Relaxed structures from a DFT study of the reaction O-H* + MoO2Cl2 → O-MoO2Cl* + HCl (first ligand exchange) on hydroxylated wurtzite ZnO(0001), with 5.6 bridging OH per nm²

They can include metastable forms and reference structures, such as a clean host or a free molecule. Learned potentials proposed many of the starting structures, and made any amorphous part.

A slab (Cl2H12MoO56Zn48), relaxed in r2SCAN+rVV10 with the first 54 atoms held:
119
Lattice="11.174 0 0 -5.587 9.677 0 0 0 27.5" pbc="T T F"
H 0.863 1.576 6
H 6.45 1.576 6
H 0.863 4.802 6
H 6.45 4.801 6
H 0.863 8.027 6
H 6.45 8.027 6
O 0.86 1.577 6.964
O 6.447 1.577 6.964
O 3.672 3.197 6.997
O 9.259 3.197 6.997
O 0.86 4.803 6.964
O 6.447 4.803 6.964
O -1.915 6.423 6.997
O 3.672 6.423 6.997
O 0.86 8.028 6.964
O 6.447 8.029 6.964
O -1.915 9.648 6.997
O 3.672 9.649 6.997
Zn 4.475 1.585 7.592
Zn 10.062 1.585 7.592
Zn 1.898 3.19 7.625
Zn 7.486 3.19 7.625
Zn -1.112 4.81 7.592
Zn 4.475 4.81 7.592
Zn -3.689 6.416 7.625
Zn 1.899 6.416 7.625
Zn -1.112 8.036 7.592
Zn 4.475 8.036 7.592
Zn -3.689 9.642 7.625
Zn 1.898 9.642 7.625
O 4.606 1.587 9.586
O 10.193 1.587 9.586
O 1.751 3.179 9.559
O 7.339 3.179 9.559
O -0.981 4.812 9.586
O 4.606 4.812 9.586
O 1.752 6.405 9.559
O 7.339 6.405 9.559
O -0.981 8.038 9.586
O 4.606 8.038 9.586
O -3.836 9.63 9.559
O 1.751 9.63 9.559
Zn 3.638 3.2 10.166
Zn 9.225 3.2 10.166
Zn -1.949 6.425 10.166
Zn 3.638 6.425 10.166
Zn -1.949 9.651 10.166
Zn 3.638 9.651 10.166
Zn 0.864 1.565 10.272
Zn 6.451 1.565 10.272
Zn 0.864 4.791 10.272
Zn 6.451 4.79 10.272
Zn 0.864 8.016 10.272
Zn 6.451 8.016 10.272
O 9.212 3.233 12.114
O -1.971 6.443 12.137
O 3.62 9.676 12.137
O 0.823 1.552 12.21
O 6.463 1.551 12.216
O 3.644 3.178 12.174
O 0.859 4.795 12.228
O 6.469 4.842 12.196
O 3.618 6.384 12.15
O 6.438 8.047 12.203
O -1.998 9.63 12.156
O 0.9 7.994 12.25
Zn 4.581 1.528 12.742
Zn 4.546 8.037 12.716
Zn 10.11 1.631 12.807
Zn 1.759 3.149 12.811
Zn 7.388 3.214 12.836
Zn -1.051 4.829 12.785
Zn 4.613 4.811 12.778
Zn -1.015 8.03 12.768
Zn 1.814 6.365 12.929
Zn 7.372 6.455 12.893
Zn -3.841 9.64 12.933
Zn 1.816 9.631 12.891
O 4.452 8.031 14.638
O 4.602 1.493 14.743
O 10.006 1.745 14.737
O 7.319 3.228 14.736
O -1.03 4.925 14.727
O -0.949 8.066 14.727
O 1.813 3.077 14.783
O 4.668 4.722 14.76
O 7.361 6.571 14.835
O 1.705 0.002 14.898
O 1.825 9.621 14.898
Zn 3.687 3.136 15.004
O 1.857 6.257 14.966
Zn -2.006 9.615 15.347
Zn 9.322 0.024 15.357
Zn 6.472 1.608 15.361
Zn 0.778 4.639 15.429
Zn 3.797 6.363 15.406
Zn -1.96 6.492 15.386
Zn 0.911 7.952 15.362
Zn 0.626 1.595 15.624
Zn 9.182 3.378 15.588
Zn 6.544 4.914 15.634
Zn 6.226 8.074 15.597
O -0.017 3.29 16.724
O 5.363 6.444 16.709
O 5.276 9.669 16.707
O 7.954 4.248 16.979
O 6.332 2.173 17.271
O -1.758 6.781 17.338
O 0.681 7.887 17.326
O -1.739 9.466 17.312
H 6.98 2.899 17.466
H 8.34 4.896 17.583
H -0.002 3.386 17.68
H 5.292 6.457 17.668
H 5.141 9.675 17.659
H 6.218 1.565 18.047
Mo -0.884 8.141 18.087
Cl 5.867 0.203 19.511
Cl -1.454 7.308 20.172

A slab (Cl2H12MoO56Zn48), relaxed in r2SCAN+rVV10 with the first 54 atoms held:
119
Lattice="11.174 0 0 -5.587 9.677 0 0 0 27.5" pbc="T T F"
H 0.863 1.576 6
H 6.45 1.576 6
H 0.863 4.802 6
H 6.45 4.802 6
H 0.863 8.027 6
H 6.45 8.027 6
O 0.86 1.577 6.964
O 6.447 1.577 6.964
O 3.672 3.197 6.997
O 9.259 3.197 6.997
O 0.86 4.803 6.964
O 6.447 4.803 6.964
O -1.915 6.423 6.997
O 3.672 6.423 6.997
O 0.86 8.028 6.964
O 6.447 8.029 6.964
O -1.915 9.648 6.997
O 3.672 9.648 6.997
Zn 4.475 1.585 7.592
Zn 10.062 1.585 7.592
Zn 1.898 3.19 7.626
Zn 7.486 3.19 7.626
Zn -1.112 4.81 7.592
Zn 4.475 4.81 7.592
Zn -3.688 6.416 7.626
Zn 1.898 6.416 7.626
Zn -1.112 8.036 7.592
Zn 4.475 8.036 7.592
Zn -3.688 9.642 7.626
Zn 1.898 9.642 7.626
O 4.606 1.587 9.586
O 10.193 1.587 9.586
O 1.752 3.179 9.559
O 7.339 3.179 9.559
O -0.981 4.812 9.586
O 4.606 4.812 9.586
O 1.752 6.405 9.559
O 7.339 6.405 9.559
O -0.981 8.038 9.586
O 4.606 8.038 9.586
O -3.836 9.63 9.559
O 1.752 9.63 9.559
Zn 3.638 3.2 10.166
Zn 9.225 3.2 10.166
Zn -1.949 6.425 10.166
Zn 3.638 6.425 10.166
Zn -1.949 9.651 10.166
Zn 3.638 9.651 10.166
Zn 0.864 1.565 10.272
Zn 6.451 1.565 10.272
Zn 0.864 4.791 10.272
Zn 6.451 4.79 10.272
Zn 0.864 8.016 10.272
Zn 6.451 8.016 10.272
O 3.598 3.208 12.123
O 9.168 3.197 12.128
O -1.932 6.425 12.149
O 3.612 6.443 12.147
O -1.988 9.625 12.147
O 0.902 1.545 12.231
O 6.455 1.561 12.216
O 0.895 4.789 12.24
O 6.411 4.765 12.186
O 6.422 8.041 12.225
O 0.898 8.077 12.221
O 3.614 9.633 12.151
Zn 4.55 1.595 12.714
Zn 10.152 1.583 12.683
Zn -1.01 4.765 12.7
Zn 7.337 6.382 12.74
Zn -0.978 8.065 12.748
Zn 4.532 4.812 12.782
Zn 4.538 8.035 12.834
Zn 1.814 3.155 12.928
Zn 7.331 3.186 12.917
Zn 1.787 6.452 12.888
Zn -3.79 9.604 12.944
Zn 7.399 0.002 12.978
O 4.463 1.609 14.624
O 10.184 1.663 14.605
O -1.009 4.766 14.693
O 4.488 4.851 14.704
O 7.404 6.308 14.664
O -0.954 8.001 14.732
O 4.543 8.041 14.823
O 1.779 3.119 14.931
O 7.317 3.217 14.862
Zn -1.928 6.408 14.948
O 1.711 6.499 14.857
O 7.459 0.08 14.962
O -3.778 9.503 14.978
Zn 9.175 3.182 15.293
Zn 0.829 4.808 15.309
Zn 9.361 0.065 15.429
Zn 3.608 6.425 15.409
Zn -1.86 9.651 15.387
Zn 0.784 1.473 15.458
Zn 3.728 3.208 15.494
Zn 6.414 7.824 15.487
Zn 6.239 1.649 15.605
Zn 6.292 4.826 15.661
Zn 0.825 8.198 15.655
O 5.239 0.117 16.676
O 5.42 3.226 16.704
O 10.7 0.661 16.89
O 6.204 6.459 16.886
O -1.546 3.046 17.273
O 0.478 4.896 17.297
O 3.488 5.741 17.323
H -1.114 2.151 17.358
H -0.867 3.716 17.496
H 5.468 6.446 17.507
H 5.211 0.02 17.632
H 10.985 0.112 17.627
H 5.256 3.212 17.652
Cl 1.4 7.673 17.925
Cl 2.564 2.864 18.039
Mo 2.019 5.21 18.163
O 1.993 5.371 19.841

A slab (H12O54Zn48), relaxed in r2SCAN+rVV10 with the first 54 atoms held:
114
Lattice="11.174 0 0 -5.587 9.677 0 0 0 27.5" pbc="T T F"
H 0.863 1.576 6
H 6.45 1.576 6
H 0.863 4.802 6
H 6.45 4.802 6
H 0.863 8.027 6
H 6.45 8.027 6
O 0.86 1.577 6.964
O 6.447 1.577 6.964
O 3.672 3.197 6.997
O 9.259 3.197 6.997
O 0.86 4.803 6.964
O 6.447 4.803 6.964
O -1.915 6.423 6.997
O 3.672 6.423 6.997
O 0.86 8.028 6.964
O 6.447 8.029 6.964
O -1.915 9.648 6.997
O 3.672 9.648 6.997
Zn 4.475 1.585 7.592
Zn 10.062 1.585 7.592
Zn 1.898 3.19 7.626
Zn 7.486 3.19 7.626
Zn -1.112 4.81 7.592
Zn 4.475 4.81 7.592
Zn -3.688 6.416 7.626
Zn 1.898 6.416 7.626
Zn -1.112 8.036 7.592
Zn 4.475 8.036 7.592
Zn -3.688 9.642 7.626
Zn 1.898 9.642 7.626
O 4.606 1.587 9.586
O 10.193 1.587 9.586
O 1.752 3.179 9.559
O 7.339 3.179 9.559
O -0.981 4.812 9.586
O 4.606 4.812 9.586
O 1.752 6.405 9.559
O 7.339 6.405 9.559
O -0.981 8.038 9.586
O 4.606 8.038 9.586
O -3.836 9.63 9.559
O 1.752 9.63 9.559
Zn 3.638 3.2 10.166
Zn 9.225 3.2 10.166
Zn -1.949 6.425 10.166
Zn 3.638 6.425 10.166
Zn -1.949 9.651 10.166
Zn 3.638 9.651 10.166
Zn 0.864 1.565 10.272
Zn 6.451 1.565 10.272
Zn 0.864 4.791 10.272
Zn 6.451 4.79 10.272
Zn 0.864 8.016 10.272
Zn 6.451 8.016 10.272
O 3.569 3.201 12.137
O 9.158 3.207 12.11
O -1.987 6.429 12.112
O 3.585 6.438 12.138
O -2 9.649 12.127
O 3.584 9.658 12.126
O 0.892 1.569 12.241
O 6.467 1.563 12.231
O 0.904 4.796 12.228
O 6.455 4.775 12.223
O 0.9 8.023 12.23
O 6.462 8.007 12.241
Zn 4.555 1.593 12.686
Zn 10.134 1.602 12.668
Zn -1.018 4.803 12.661
Zn 4.542 4.814 12.689
Zn -1.013 8.038 12.674
Zn 4.539 8.054 12.705
Zn 7.388 6.371 12.896
Zn -3.799 9.622 12.926
Zn 1.771 3.191 12.985
Zn 7.372 3.171 12.96
Zn 1.777 6.409 12.98
Zn 1.787 9.637 12.972
O 4.501 1.61 14.614
O 10.116 1.669 14.58
O -1.046 4.834 14.561
O 4.506 4.846 14.622
O -1.042 8.058 14.596
O 4.538 8.121 14.652
O 7.419 6.328 14.896
O 1.755 3.162 15.028
O 7.369 3.171 14.951
O 1.801 6.413 14.983
O -3.799 9.562 14.971
O 1.81 9.649 14.972
Zn 3.689 3.225 15.335
Zn -1.843 6.43 15.292
Zn 3.71 6.478 15.321
Zn -1.863 9.654 15.314
Zn 9.309 0.078 15.375
Zn 9.28 3.26 15.375
Zn 6.338 7.904 15.374
Zn 0.693 1.517 15.451
Zn 6.259 4.77 15.548
Zn 6.253 1.581 15.572
Zn 0.615 4.806 15.639
Zn 0.687 8.045 15.584
O 5.279 0.012 16.692
O 5.262 3.243 16.699
O -0.318 6.494 16.682
O 5.341 6.526 16.669
O 10.666 0.553 16.837
O -0.622 3.593 16.866
H -0.449 2.801 17.387
H 5.374 9.602 17.502
H 5.164 0.007 17.646
H -0.466 6.299 17.611
H 5.268 6.543 17.627
H 5.157 3.266 17.653

A slab (ClH11MoO56Zn48), relaxed in r2SCAN+rVV10 with the first 54 atoms held:
117
Lattice="11.174 0 0 -5.587 9.677 0 0 0 27.5" pbc="T T F"
H 0.863 1.576 6
H 6.45 1.576 6
H 0.863 4.802 6
H 6.45 4.801 6
H 0.863 8.027 6
H 6.45 8.027 6
O 0.86 1.577 6.964
O 6.447 1.577 6.964
O 3.672 3.197 6.997
O 9.259 3.197 6.997
O 0.86 4.803 6.964
O 6.447 4.803 6.964
O -1.915 6.423 6.997
O 3.672 6.423 6.997
O 0.86 8.028 6.964
O 6.447 8.029 6.964
O -1.915 9.648 6.997
O 3.672 9.649 6.997
Zn 4.475 1.585 7.592
Zn 10.062 1.585 7.592
Zn 1.898 3.19 7.625
Zn 7.486 3.19 7.625
Zn -1.112 4.81 7.592
Zn 4.475 4.81 7.592
Zn -3.689 6.416 7.625
Zn 1.899 6.416 7.625
Zn -1.112 8.036 7.592
Zn 4.475 8.036 7.592
Zn -3.689 9.642 7.625
Zn 1.898 9.642 7.625
O 4.606 1.587 9.586
O 10.193 1.587 9.586
O 1.751 3.179 9.559
O 7.339 3.179 9.559
O -0.981 4.812 9.586
O 4.606 4.812 9.586
O 1.752 6.405 9.559
O 7.339 6.405 9.559
O -0.981 8.038 9.586
O 4.606 8.038 9.586
O -3.836 9.63 9.559
O 1.751 9.63 9.559
Zn 3.638 3.2 10.166
Zn 9.225 3.2 10.166
Zn -1.949 6.425 10.166
Zn 3.638 6.425 10.166
Zn -1.949 9.651 10.166
Zn 3.638 9.651 10.166
Zn 0.864 1.565 10.272
Zn 6.451 1.565 10.272
Zn 0.864 4.791 10.272
Zn 6.451 4.79 10.272
Zn 0.864 8.016 10.272
Zn 6.451 8.016 10.272
O 3.599 3.152 12.14
O 9.207 3.229 12.13
O -1.982 6.423 12.149
O 3.593 6.393 12.12
O -1.995 9.61 12.146
O 3.599 9.653 12.117
O 0.892 1.582 12.217
O 6.459 1.618 12.235
O 0.891 4.77 12.228
O 6.453 4.811 12.208
O 6.437 8.041 12.208
O 0.886 8.035 12.251
Zn 4.545 1.542 12.735
Zn 10.156 1.595 12.677
Zn 4.548 4.778 12.702
Zn 4.534 8.019 12.695
Zn -1.001 4.825 12.765
Zn -1.025 8.021 12.776
Zn 7.384 0.004 12.884
Zn 7.401 3.238 12.908
Zn 1.79 6.381 12.914
Zn 7.348 6.433 12.889
Zn -3.827 9.637 12.93
Zn 1.798 3.17 12.975
O 10.115 1.598 14.59
O 4.515 4.721 14.626
O 4.432 7.996 14.614
O 4.562 1.424 14.691
O -0.962 4.878 14.713
O -0.98 7.995 14.745
O 7.401 0.103 14.894
O 7.451 3.315 14.9
O 1.794 6.363 14.904
O 7.29 6.453 14.851
O -3.872 9.613 14.907
O 1.852 3.121 14.974
Zn 3.697 6.343 15.348
Zn -2.006 6.389 15.308
Zn 0.922 8.062 15.323
Zn 3.732 9.665 15.315
Zn 6.376 1.722 15.404
Zn 3.754 3.092 15.365
Zn -1.826 3.227 15.352
Zn -1.988 9.556 15.359
Zn 0.662 1.541 15.593
Zn 6.266 4.842 15.562
Zn 6.193 8.005 15.556
Zn 0.783 4.7 15.661
O -0.319 3.047 16.685
O 5.38 3.059 16.664
O 5.274 6.352 16.677
O 5.273 9.58 16.692
O 0.63 8.512 17.222
O -1.898 6.499 17.28
O -1.92 9.251 17.409
H 5.295 2.921 17.612
H -0.341 3.266 17.62
H 5.15 6.323 17.629
H 5.079 9.586 17.634
H -2.819 9.177 17.752
Cl 0.926 5.66 17.9
Mo -0.751 7.676 17.974
O -0.807 7.755 19.66

A slab (ClH11MoO56Zn48), relaxed in r2SCAN+rVV10 with the first 54 atoms held:
117
Lattice="11.174 0 0 -5.587 9.677 0 0 0 27.5" pbc="T T F"
H 0.863 1.576 6
H 6.45 1.576 6
H 0.863 4.802 6
H 6.45 4.801 6
H 0.863 8.027 6
H 6.45 8.027 6
O 0.86 1.577 6.964
O 6.447 1.577 6.964
O 3.672 3.197 6.997
O 9.259 3.197 6.997
O 0.86 4.803 6.964
O 6.447 4.803 6.964
O -1.915 6.423 6.997
O 3.672 6.423 6.997
O 0.86 8.028 6.964
O 6.447 8.029 6.964
O -1.915 9.648 6.997
O 3.672 9.649 6.997
Zn 4.475 1.585 7.592
Zn 10.062 1.585 7.592
Zn 1.898 3.19 7.625
Zn 7.486 3.19 7.625
Zn -1.112 4.81 7.592
Zn 4.475 4.81 7.592
Zn -3.689 6.416 7.625
Zn 1.899 6.416 7.625
Zn -1.112 8.036 7.592
Zn 4.475 8.036 7.592
Zn -3.689 9.642 7.625
Zn 1.898 9.642 7.625
O 4.606 1.587 9.586
O 10.193 1.587 9.586
O 1.751 3.179 9.559
O 7.339 3.179 9.559
O -0.981 4.812 9.586
O 4.606 4.812 9.586
O 1.752 6.405 9.559
O 7.339 6.405 9.559
O -0.981 8.038 9.586
O 4.606 8.038 9.586
O -3.836 9.63 9.559
O 1.751 9.63 9.559
Zn 3.638 3.2 10.166
Zn 9.225 3.2 10.166
Zn -1.949 6.425 10.166
Zn 3.638 6.425 10.166
Zn -1.949 9.651 10.166
Zn 3.638 9.651 10.166
Zn 0.864 1.565 10.272
Zn 6.451 1.565 10.272
Zn 0.864 4.791 10.272
Zn 6.451 4.79 10.272
Zn 0.864 8.016 10.272
Zn 6.451 8.016 10.272
O 3.615 3.163 12.127
O 9.206 3.231 12.133
O -1.993 6.445 12.132
O 3.585 6.399 12.135
O -1.996 9.616 12.131
O 3.59 9.657 12.132
O 0.869 1.57 12.21
O 6.482 1.602 12.234
O 0.887 4.775 12.243
O 6.459 4.814 12.214
O 6.427 8.017 12.207
O 0.897 8.024 12.254
Zn 4.562 1.544 12.702
Zn 10.141 1.596 12.703
Zn 4.557 4.789 12.709
Zn -1.029 4.851 12.733
Zn 4.532 8.027 12.712
Zn -1.021 8.028 12.767
Zn 1.811 3.144 12.917
Zn 7.397 3.233 12.91
Zn 1.788 6.387 12.938
Zn 7.362 6.43 12.925
Zn -3.83 9.62 12.896
Zn 1.79 9.664 12.932
O 4.581 1.446 14.636
O 10.1 1.637 14.63
O 4.516 4.732 14.638
O 4.422 8.02 14.638
O -1.017 4.948 14.676
O -0.968 8.04 14.711
O 1.87 3.065 14.911
O 7.451 3.313 14.906
O 7.318 6.455 14.881
O -3.888 9.599 14.851
O 7.374 0.064 14.959
O 1.782 6.315 14.984
Zn -1.82 3.289 15.332
Zn -2.006 9.589 15.313
Zn 9.3 0.009 15.355
Zn 6.368 1.72 15.412
Zn 3.773 3.078 15.356
Zn 0.778 4.647 15.416
Zn 3.717 6.359 15.358
Zn -1.973 6.493 15.441
Zn 0.852 8.022 15.427
Zn 0.683 1.523 15.571
Zn 6.277 4.852 15.558
Zn 6.212 8.023 15.565
O 5.377 3.039 16.669
O -0.21 3.29 16.66
O 5.295 6.375 16.689
O 5.287 9.66 16.681
O -1.671 6.842 17.311
O -1.84 9.649 17.265
O 0.681 8.197 17.36
H 5.27 2.812 17.599
H -0.29 3.418 17.61
H 5.197 6.356 17.645
H 5.194 9.663 17.638
H -2.196 6.371 17.963
Mo -0.756 8.687 18.284
O 5.472 0.183 19.33
Cl -1.677 7.483 20.092

A slab (ClH11MoO56Zn48), relaxed in r2SCAN+rVV10 with the first 54 atoms held:
117
Lattice="11.174 0 0 -5.587 9.677 0 0 0 27.5" pbc="T T F"
H 0.863 1.576 6
H 6.45 1.576 6
H 0.863 4.802 6
H 6.45 4.802 6
H 0.863 8.027 6
H 6.45 8.027 6
O 0.86 1.577 6.964
O 6.447 1.577 6.964
O 3.672 3.197 6.997
O 9.259 3.197 6.997
O 0.86 4.803 6.964
O 6.447 4.803 6.964
O -1.915 6.423 6.997
O 3.672 6.423 6.997
O 0.86 8.028 6.964
O 6.447 8.029 6.964
O -1.915 9.648 6.997
O 3.672 9.648 6.997
Zn 4.475 1.585 7.592
Zn 10.062 1.585 7.592
Zn 1.898 3.19 7.626
Zn 7.486 3.19 7.626
Zn -1.112 4.81 7.592
Zn 4.475 4.81 7.592
Zn -3.688 6.416 7.626
Zn 1.898 6.416 7.626
Zn -1.112 8.036 7.592
Zn 4.475 8.036 7.592
Zn -3.688 9.642 7.626
Zn 1.898 9.642 7.626
O 4.606 1.587 9.586
O 10.193 1.587 9.586
O 1.752 3.179 9.559
O 7.339 3.179 9.559
O -0.981 4.812 9.586
O 4.606 4.812 9.586
O 1.752 6.405 9.559
O 7.339 6.405 9.559
O -0.981 8.038 9.586
O 4.606 8.038 9.586
O -3.836 9.63 9.559
O 1.752 9.63 9.559
Zn 3.638 3.2 10.166
Zn 9.225 3.2 10.166
Zn -1.949 6.425 10.166
Zn 3.638 6.425 10.166
Zn -1.949 9.651 10.166
Zn 3.638 9.651 10.166
Zn 0.864 1.565 10.272
Zn 6.451 1.565 10.272
Zn 0.864 4.791 10.272
Zn 6.451 4.79 10.272
Zn 0.864 8.016 10.272
Zn 6.451 8.016 10.272
O 9.188 0 12.125
O 3.611 3.152 12.148
O 9.202 3.224 12.13
O 3.603 6.435 12.131
O -1.943 9.608 12.134
O 0.886 1.567 12.218
O 6.461 1.587 12.21
O 6.429 4.845 12.192
O -1.972 6.408 12.167
O 0.892 8.041 12.242
O 6.421 8.005 12.202
O 0.875 4.773 12.268
Zn 10.145 1.6 12.716
Zn 4.54 4.802 12.706
Zn 4.578 1.544 12.768
Zn 7.353 3.234 12.825
Zn -1.036 4.803 12.813
Zn -1.007 8.008 12.797
Zn 4.533 8.065 12.757
Zn -3.788 9.593 12.819
Zn 7.391 0.002 12.93
Zn 1.809 3.148 12.93
Zn 1.799 6.414 12.888
Zn 7.357 6.423 12.924
O 10.19 1.695 14.644
O 4.44 4.783 14.628
O 4.616 1.462 14.716
O 4.434 8.142 14.684
O 7.312 3.373 14.752
O -1.017 4.769 14.807
O -0.947 7.957 14.76
O -3.777 9.519 14.759
O 7.394 0.087 14.911
O 1.815 6.384 14.904
O 7.321 6.447 14.887
O 1.831 3.064 14.989
Zn 3.732 6.453 15.334
Zn -1.933 9.578 15.345
Zn 0.803 1.398 15.379
Zn 3.776 3.107 15.368
Zn 9.153 3.183 15.352
Zn 0.862 4.739 15.366
Zn -1.988 6.391 15.391
Zn 0.927 8.087 15.404
Zn 9.308 0.134 15.511
Zn 6.443 1.761 15.54
Zn 6.221 4.862 15.556
Zn 6.244 8.033 15.573
O 11.093 0.034 16.658
O 5.345 3.183 16.673
O 5.288 6.428 16.677
Cl 8.456 1.955 17.264
O -1.899 9.377 17.305
O 0.326 4.647 17.353
O -1.62 6.427 17.351
O 0.739 8.098 17.366
H -0.46 5.263 17.463
H 11.039 0.161 17.61
H 5.333 3.081 17.629
H 5.204 6.425 17.634
Mo -0.945 8.013 17.967
H 0.937 4.863 18.064
O -0.948 8.032 19.663

A slab (ClH11MoO56Zn48), relaxed in r2SCAN+rVV10 with the first 54 atoms held:
117
Lattice="11.174 0 0 -5.587 9.677 0 0 0 27.5" pbc="T T F"
H 0.863 1.576 6
H 6.45 1.576 6
H 0.863 4.802 6
H 6.45 4.801 6
H 0.863 8.027 6
H 6.45 8.027 6
O 0.86 1.577 6.964
O 6.447 1.577 6.964
O 3.672 3.197 6.997
O 9.259 3.197 6.997
O 0.86 4.803 6.964
O 6.447 4.803 6.964
O -1.915 6.423 6.997
O 3.672 6.423 6.997
O 0.86 8.028 6.964
O 6.447 8.029 6.964
O -1.915 9.648 6.997
O 3.672 9.649 6.997
Zn 4.475 1.585 7.592
Zn 10.062 1.585 7.592
Zn 1.898 3.19 7.625
Zn 7.486 3.19 7.625
Zn -1.112 4.81 7.592
Zn 4.475 4.81 7.592
Zn -3.689 6.416 7.625
Zn 1.899 6.416 7.625
Zn -1.112 8.036 7.592
Zn 4.475 8.036 7.592
Zn -3.689 9.642 7.625
Zn 1.898 9.642 7.625
O 4.606 1.587 9.586
O 10.193 1.587 9.586
O 1.751 3.179 9.559
O 7.339 3.179 9.559
O -0.981 4.812 9.586
O 4.606 4.812 9.586
O 1.752 6.405 9.559
O 7.339 6.405 9.559
O -0.981 8.038 9.586
O 4.606 8.038 9.586
O -3.836 9.63 9.559
O 1.751 9.63 9.559
Zn 3.638 3.2 10.166
Zn 9.225 3.2 10.166
Zn -1.949 6.425 10.166
Zn 3.638 6.425 10.166
Zn -1.949 9.651 10.166
Zn 3.638 9.651 10.166
Zn 0.864 1.565 10.272
Zn 6.451 1.565 10.272
Zn 0.864 4.791 10.272
Zn 6.451 4.79 10.272
Zn 0.864 8.016 10.272
Zn 6.451 8.016 10.272
O 9.179 0.009 12.142
O 3.647 3.17 12.132
O 9.208 3.226 12.111
O -1.983 6.435 12.139
O 3.607 6.393 12.142
O 0.851 1.581 12.218
O 6.471 1.584 12.221
O 0.914 4.775 12.228
O 6.463 4.818 12.191
O 6.413 8.058 12.194
O -1.995 9.588 12.16
O 0.871 8.015 12.288
Zn 4.562 1.535 12.699
Zn -1.011 4.82 12.71
Zn 4.524 8.044 12.707
Zn 10.129 1.629 12.775
Zn 4.59 4.79 12.762
Zn -1.04 7.998 12.838
Zn 1.834 3.142 12.895
Zn 7.399 3.23 12.882
Zn 1.81 6.378 12.927
Zn 7.335 6.446 12.863
Zn -3.845 9.64 12.907
Zn 1.791 9.666 12.92
O 4.579 1.407 14.641
O -0.919 4.909 14.631
O 4.392 8.065 14.63
O 10.057 1.734 14.708
O 4.636 4.746 14.693
O 7.416 3.261 14.813
O 7.261 6.576 14.783
O 1.948 3.068 14.872
O -1.032 7.937 14.862
O -3.906 9.664 14.879
O 7.351 0.028 14.966
O 1.834 6.318 14.984
Zn 9.293 0.062 15.341
Zn 3.841 3.101 15.345
Zn -2.076 6.312 15.347
Zn 3.789 6.359 15.349
Zn -2.032 9.583 15.276
Zn 6.378 1.727 15.369
Zn 0.852 4.624 15.372
Zn 0.877 7.991 15.356
Zn -1.887 3.401 15.526
Zn 6.18 8.071 15.548
Zn 0.668 1.594 15.592
Zn 6.454 4.878 15.705
O 10.848 0.002 16.7
O 5.384 2.978 16.704
O -0.031 3.29 16.699
O -2.807 4.928 16.691
O 5.32 6.45 16.714
O -1.78 9.567 17.314
O 0.667 8.127 17.384
H 5.24 2.751 17.626
H -2.629 5.181 17.603
H -0.034 3.389 17.655
H 5.202 6.496 17.667
H 5.139 9.654 17.652
Mo -0.808 8.467 18.259
O -1.668 7.008 18.448
Cl -0.326 9.387 20.283
